Relaxed crystal structures

Ba2Pd3In5 (Ibam), relaxed in r2SCAN:
{"group": "Ibam", "cell": {"a": 11.013, "b": 13.938, "c": 6.785}, "sites": [["Ba", "8j", 0.2358, 0.1238, 0], ["Pd", "4a", 0, 0, 0.25], ["Pd", "8j", 0.132, 0.3843, 0], ["In", "4b", 0.5, 0, 0.25], ["In", "8g", 0, 0.2723, 0.25], ["In", "8j", 0.1221, 0.8785, 0]]}
